Relaxed crystal structures

SrCa2Sb2 (P-3m1), relaxed in HSEsol:
{"group": "P-3m1", "cell": {"a": 5.101, "c": 7.853}, "sites": [["Sr", "1a", 0, 0, 0], ["Ca", "2d", "1/3", "2/3", 0.3526], ["Sb", "2d", "1/3", "2/3", 0.7637]]}

Sr8Ca15MgSb16 (Cm), relaxed in HSEsol:
{"group": "Cm", "cell": {"a": 15.72, "b": 20.31, "c": 11.787, "beta": 131.81}, "sites": [["Sr", "2a", 0, 0, 0], ["Sr", "2a", 0.4917, 0, 0.9878], ["Sr", "4b", 0.2447, 0.122, 0.4886], ["Sr", "4b", 0.2448, 0.3743, 0.4933], ["Sr", "4b", 0.4942, 0.2505, 0.9928], ["Ca", "2a", 0.149, 0, 0.6581], ["Ca", "2a", 0.6509, 0, 0.6565], ["Ca", "2a", 0.8357, 0, 0.3247], ["Ca", "4b", 0.0866, 0.3753, 0.8223], ["Ca", "4b", 0.0893, 0.1242, 0.8286], ["Ca", "4b", 0.1519, 0.249, 0.6589], ["Ca", "4b", 0.3379, 0.2489, 0.3258], ["Ca", "4b", 0.3996, 0.3749, 0.1586], ["Ca", "4b", 0.4022, 0.1237, 0.161], ["Mg", "2a", 0.3455, 0, 0.3259], ["Sb", "2a", 0.0395, 0, 0.325], ["Sb", "2a", 0.4426, 0, 0.6425], ["Sb", "2a", 0.5407, 0, 0.3255], ["Sb", "2a", 0.9446, 0, 0.6591], ["Sb", "4b", 0.043, 0.2497, 0.3248], ["Sb", "4b", 0.194, 0.3745, 0.157], ["Sb", "4b", 0.2048, 0.1188, 0.168], ["Sb", "4b", 0.2937, 0.1243, 0.8258], ["Sb", "4b", 0.2936, 0.3748, 0.826], ["Sb", "4b", 0.447, 0.2506, 0.6603]]}

Sr8Ca15TiSb16 (Cm), relaxed in HSEsol:
{"group": "Cm", "cell": {"a": 15.726, "b": 20.285, "c": 11.783, "beta": 131.85}, "sites": [["Sr", "2a", 0, 0, 0], ["Sr", "2a", 0.4963, 0, 0.9895], ["Sr", "4b", 0.2446, 0.1223, 0.4897], ["Sr", "4b", 0.2482, 0.3746, 0.494], ["Sr", "4b", 0.4986, 0.2507, 0.994], ["Ca", "2a", 0.0057, 0, 0.6556], ["Ca", "2a", 0.4886, 0, 0.3258], ["Ca", "2a", 0.5092, 0, 0.6594], ["Ca", "4b", 0.0071, 0.2508, 0.66], ["Ca", "4b", 0.2354, 0.1245, 0.823], ["Ca", "4b", 0.239, 0.3757, 0.8298], ["Ca", "4b", 0.2591, 0.1252, 0.1595], ["Ca", "4b", 0.2598, 0.3768, 0.1626], ["Ca", "4b", 0.4874, 0.2512, 0.3265], ["Ti", "2a", 0.9796, 0, 0.3266], ["Sb", "2a", 0.1989, 0, 0.6415], ["Sb", "2a", 0.2852, 0, 0.3256], ["Sb", "2a", 0.7144, 0, 0.6608], ["Sb", "2a", 0.785, 0, 0.3257], ["Sb", "4b", 0.0321, 0.125, 0.8263], ["Sb", "4b", 0.0318, 0.3756, 0.8266], ["Sb", "4b", 0.2133, 0.2506, 0.6616], ["Sb", "4b", 0.2815, 0.2498, 0.3252], ["Sb", "4b", 0.463, 0.1256, 0.1584], ["Sb", "4b", 0.4638, 0.3821, 0.1706]]}

Sr8Ca15YSb16 (Cm), relaxed in HSEsol:
{"group": "Cm", "cell": {"a": 15.693, "b": 20.373, "c": 11.802, "beta": 131.67}, "sites": [["Sr", "2a", 0, 0, 0], ["Sr", "2a", 0.4958, 0, 0.9941], ["Sr", "4b", 0.2468, 0.125, 0.4958], ["Sr", "4b", 0.2472, 0.3736, 0.4941], ["Sr", "4b", 0.499, 0.2492, 0.9966], ["Ca", "2a", 0.007, 0, 0.6635], ["Ca", "2a", 0.4897, 0, 0.3243], ["Ca", "2a", 0.9871, 0, 0.331], ["Ca", "4b", 0.0078, 0.2502, 0.6611], ["Ca", "4b", 0.2359, 0.1248, 0.8291], ["Ca", "4b", 0.2436, 0.3729, 0.8319], ["Ca", "4b", 0.2584, 0.3761, 0.162], ["Ca", "4b", 0.2591, 0.1256, 0.1639], ["Ca", "4b", 0.4878, 0.2504, 0.3284], ["Y", "2a", 0.5123, 0, 0.6622], ["Sb", "2a", 0.2125, 0, 0.6631], ["Sb", "2a", 0.2912, 0, 0.3392], ["Sb", "2a", 0.7088, 0, 0.6632], ["Sb", "2a", 0.7808, 0, 0.3299], ["Sb", "4b", 0.0312, 0.1254, 0.8302], ["Sb", "4b", 0.0335, 0.3789, 0.8236], ["Sb", "4b", 0.2139, 0.2488, 0.6622], ["Sb", "4b", 0.2826, 0.2507, 0.328], ["Sb", "4b", 0.463, 0.1256, 0.1606], ["Sb", "4b", 0.4656, 0.3757, 0.1648]]}

Sr8Ca15ZnSb16 (Cm), relaxed in HSEsol:
{"group": "Cm", "cell": {"a": 15.727, "b": 20.261, "c": 11.769, "beta": 131.89}, "sites": [["Sr", "2a", 0, 0, 0], ["Sr", "2a", 0.4886, 0, 0.9835], ["Sr", "4b", 0.2426, 0.1206, 0.4841], ["Sr", "4b", 0.2432, 0.3738, 0.4906], ["Sr", "4b", 0.4906, 0.2498, 0.9885], ["Ca", "2a", 0.1453, 0, 0.6544], ["Ca", "2a", 0.6483, 0, 0.6513], ["Ca", "2a", 0.8326, 0, 0.3209], ["Ca", "4b", 0.084, 0.3759, 0.8167], ["Ca", "4b", 0.0883, 0.1238, 0.828], ["Ca", "4b", 0.1495, 0.2485, 0.6553], ["Ca", "4b", 0.3354, 0.2479, 0.3219], ["Ca", "4b", 0.3966, 0.3747, 0.1551], ["Ca", "4b", 0.4006, 0.1224, 0.1597], ["Zn", "2a", 0.3492, 0, 0.323], ["Sb", "2a", 0.036, 0, 0.3215], ["Sb", "2a", 0.4384, 0, 0.628], ["Sb", "2a", 0.5384, 0, 0.3226], ["Sb", "2a", 0.9417, 0, 0.656], ["Sb", "4b", 0.0407, 0.2497, 0.3209], ["Sb", "4b", 0.1909, 0.3742, 0.1524], ["Sb", "4b", 0.2088, 0.1143, 0.1711], ["Sb", "4b", 0.2916, 0.1238, 0.8229], ["Sb", "4b", 0.2919, 0.3746, 0.8227], ["Sb", "4b", 0.4454, 0.2507, 0.6576]]}

Sr8Ca15MnSb16 (Cm), relaxed in HSEsol:
{"group": "Cm", "cell": {"a": 15.73, "b": 20.272, "c": 11.781, "beta": 131.88}, "sites": [["Sr", "2a", 0, 0, 0], ["Sr", "2a", 0.4906, 0, 0.9863], ["Sr", "4b", 0.2437, 0.1214, 0.4867], ["Sr", "4b", 0.244, 0.3743, 0.4922], ["Sr", "4b", 0.4934, 0.2506, 0.9914], ["Ca", "2a", 0.1475, 0, 0.6567], ["Ca", "2a", 0.6498, 0, 0.6549], ["Ca", "2a", 0.8347, 0, 0.3233], ["Ca", "4b", 0.0855, 0.3757, 0.8201], ["Ca", "4b", 0.0892, 0.124, 0.8283], ["Ca", "4b", 0.1509, 0.2489, 0.6576], ["Ca", "4b", 0.3371, 0.2484, 0.3243], ["Ca", "4b", 0.3982, 0.3748, 0.1573], ["Ca", "4b", 0.4014, 0.1235, 0.16], ["Mn", "2a", 0.3466, 0, 0.3246], ["Sb", "2a", 0.0379, 0, 0.3231], ["Sb", "2a", 0.441, 0, 0.6369], ["Sb", "2a", 0.538, 0, 0.3238], ["Sb", "2a", 0.9438, 0, 0.6584], ["Sb", "4b", 0.042, 0.2496, 0.3229], ["Sb", "4b", 0.1932, 0.3743, 0.1561], ["Sb", "4b", 0.2068, 0.1168, 0.1695], ["Sb", "4b", 0.2927, 0.1242, 0.8239], ["Sb", "4b", 0.2926, 0.3747, 0.8244], ["Sb", "4b", 0.4467, 0.2506, 0.6597]]}

Sr8Ca15VSb16 (Cm), relaxed in HSEsol:
{"group": "Cm", "cell": {"a": 15.726, "b": 20.241, "c": 11.787, "beta": 131.81}, "sites": [["Sr", "2a", 0, 0, 0], ["Sr", "2a", 0.4927, 0, 0.9897], ["Sr", "4b", 0.2439, 0.1224, 0.4883], ["Sr", "4b", 0.2445, 0.3744, 0.4928], ["Sr", "4b", 0.4942, 0.2506, 0.9927], ["Ca", "2a", 0.1485, 0, 0.658], ["Ca", "2a", 0.6517, 0, 0.6569], ["Ca", "2a", 0.8361, 0, 0.3247], ["Ca", "4b", 0.0869, 0.3756, 0.8222], ["Ca", "4b", 0.0897, 0.1241, 0.8292], ["Ca", "4b", 0.1515, 0.249, 0.6585], ["Ca", "4b", 0.3378, 0.2479, 0.3253], ["Ca", "4b", 0.3992, 0.3747, 0.1587], ["Ca", "4b", 0.4012, 0.1223, 0.1611], ["V", "2a", 0.3491, 0, 0.3296], ["Sb", "2a", 0.0393, 0, 0.3249], ["Sb", "2a", 0.4427, 0, 0.6392], ["Sb", "2a", 0.5401, 0, 0.3268], ["Sb", "2a", 0.9444, 0, 0.6592], ["Sb", "4b", 0.0424, 0.2501, 0.3237], ["Sb", "4b", 0.1944, 0.3741, 0.1575], ["Sb", "4b", 0.2069, 0.1162, 0.1699], ["Sb", "4b", 0.2939, 0.1242, 0.8254], ["Sb", "4b", 0.2937, 0.3746, 0.8261], ["Sb", "4b", 0.4472, 0.2504, 0.6604]]}

Sr8Ca15CrSb16 (Cm), relaxed in HSEsol:
{"group": "Cm", "cell": {"a": 15.804, "b": 20.167, "c": 11.803, "beta": 131.92}, "sites": [["Sr", "2a", 0, 0, 0], ["Sr", "2a", 0.4956, 0, 0.9905], ["Sr", "4b", 0.0007, 0.2498, 0.9975], ["Sr", "4b", 0.2471, 0.3744, 0.495], ["Sr", "4b", 0.249, 0.1212, 0.5002], ["Ca", "2a", 0.345, 0, 0.3308], ["Ca", "2a", 0.6579, 0, 0.664], ["Ca", "2a", 0.8441, 0, 0.335], ["Ca", "4b", 0.0904, 0.121, 0.8263], ["Ca", "4b", 0.0941, 0.3743, 0.8299], ["Ca", "4b", 0.1543, 0.2468, 0.663], ["Ca", "4b", 0.3421, 0.249, 0.3309], ["Ca", "4b", 0.402, 0.1241, 0.1586], ["Ca", "4b", 0.4046, 0.3757, 0.1659], ["Cr", "2a", 0.1466, 0, 0.6577], ["Sb", "2a", 0.0496, 0, 0.3477], ["Sb", "2a", 0.4549, 0, 0.664], ["Sb", "2a", 0.5468, 0, 0.3283], ["Sb", "2a", 0.9469, 0, 0.6607], ["Sb", "4b", 0.0452, 0.2502, 0.328], ["Sb", "4b", 0.1992, 0.1242, 0.1627], ["Sb", "4b", 0.1996, 0.3747, 0.1629], ["Sb", "4b", 0.2851, 0.1137, 0.8176], ["Sb", "4b", 0.2979, 0.3731, 0.8314], ["Sb", "4b", 0.4505, 0.2505, 0.6651]]}

Sr8Ca15ScSb16 (Cm), relaxed in HSEsol:
{"group": "Cm", "cell": {"a": 15.754, "b": 20.314, "c": 11.786, "beta": 131.82}, "sites": [["Sr", "2a", 0, 0, 0], ["Sr", "2a", 0.4984, 0, 0.9966], ["Sr", "4b", 0.2485, 0.1233, 0.4947], ["Sr", "4b", 0.2491, 0.3743, 0.4963], ["Sr", "4b", 0.4995, 0.2501, 0.9979], ["Ca", "2a", 0.1541, 0, 0.6638], ["Ca", "2a", 0.6577, 0, 0.6617], ["Ca", "2a", 0.8412, 0, 0.3297], ["Ca", "4b", 0.092, 0.3751, 0.8271], ["Ca", "4b", 0.0943, 0.1245, 0.8334], ["Ca", "4b", 0.1566, 0.2491, 0.664], ["Ca", "4b", 0.3429, 0.2486, 0.3299], ["Ca", "4b", 0.405, 0.3747, 0.1636], ["Ca", "4b", 0.4072, 0.1234, 0.1681], ["Sc", "2a", 0.3479, 0, 0.3301], ["Sb", "2a", 0.0452, 0, 0.3302], ["Sb", "2a", 0.4482, 0, 0.6483], ["Sb", "2a", 0.5462, 0, 0.3294], ["Sb", "2a", 0.9498, 0, 0.6643], ["Sb", "4b", 0.0479, 0.2498, 0.3298], ["Sb", "4b", 0.2, 0.3744, 0.1618], ["Sb", "4b", 0.2073, 0.1192, 0.1716], ["Sb", "4b", 0.2985, 0.3746, 0.8305], ["Sb", "4b", 0.2987, 0.1242, 0.8313], ["Sb", "4b", 0.4516, 0.2505, 0.6645]]}

Sr8Ca15ScSb16 (Cm), relaxed in HSE06:
{"group": "Cm", "cell": {"a": 15.992, "b": 20.48, "c": 11.918, "beta": 132}, "sites": [["Sr", "2a", 0, 0, 0], ["Sr", "2a", 0.4983, 0, 0.9969], ["Sr", "4b", 0.2484, 0.1233, 0.4946], ["Sr", "4b", 0.2491, 0.3744, 0.4965], ["Sr", "4b", 0.499, 0.2499, 0.9978], ["Ca", "2a", 0.1538, 0, 0.6639], ["Ca", "2a", 0.6571, 0, 0.6622], ["Ca", "2a", 0.8418, 0, 0.3298], ["Ca", "4b", 0.0925, 0.3751, 0.8274], ["Ca", "4b", 0.0945, 0.1245, 0.8333], ["Ca", "4b", 0.156, 0.249, 0.6639], ["Ca", "4b", 0.3431, 0.2488, 0.33], ["Ca", "4b", 0.4045, 0.3747, 0.1637], ["Ca", "4b", 0.4064, 0.1232, 0.1684], ["Sc", "2a", 0.3479, 0, 0.3302], ["Sb", "2a", 0.0446, 0, 0.3302], ["Sb", "2a", 0.449, 0, 0.6492], ["Sb", "2a", 0.5458, 0, 0.33], ["Sb", "2a", 0.9506, 0, 0.6643], ["Sb", "4b", 0.0468, 0.2499, 0.3299], ["Sb", "4b", 0.2006, 0.3745, 0.1619], ["Sb", "4b", 0.2073, 0.1196, 0.171], ["Sb", "4b", 0.2975, 0.3746, 0.8305], ["Sb", "4b", 0.2979, 0.1242, 0.8316], ["Sb", "4b", 0.4522, 0.2504, 0.6646]]}

Sr8Ca15ZnSb16 (Cm), no spin, relaxed in HSEsol:
{"group": "Cm", "cell": {"a": 16.007, "b": 20.147, "c": 11.821, "beta": 132.54}, "sites": [["Sr", "2a", 0, 0, 0], ["Sr", "2a", 0.5022, 0, 0.9927], ["Sr", "4b", 0.253, 0.1251, 0.5046], ["Sr", "4b", 0.2611, 0.3724, 0.5062], ["Sr", "4b", 0.5008, 0.2478, 1.0032], ["Ca", "2a", 0.1573, 0, 0.6695], ["Ca", "2a", 0.6462, 0, 0.6399], ["Ca", "2a", 0.84, 0, 0.3343], ["Ca", "4b", 0.0986, 0.3761, 0.8293], ["Ca", "4b", 0.1039, 0.1242, 0.8454], ["Ca", "4b", 0.1604, 0.2491, 0.6703], ["Ca", "4b", 0.3497, 0.2472, 0.3356], ["Ca", "4b", 0.4086, 0.3744, 0.1682], ["Ca", "4b", 0.417, 0.1135, 0.1865], ["Zn", "2a", 0.3039, 0, 0.3358], ["Sb", "2a", 0.0491, 0, 0.336], ["Sb", "2a", 0.4466, 0, 0.6431], ["Sb", "2a", 0.5839, 0, 0.3347], ["Sb", "2a", 0.9615, 0, 0.6757], ["Sb", "4b", 0.0499, 0.2527, 0.3341], ["Sb", "4b", 0.2059, 0.3718, 0.1627], ["Sb", "4b", 0.2155, 0.1152, 0.1853], ["Sb", "4b", 0.3041, 0.1241, 0.8438], ["Sb", "4b", 0.2994, 0.3765, 0.8311], ["Sb", "4b", 0.4592, 0.2502, 0.6727]]}
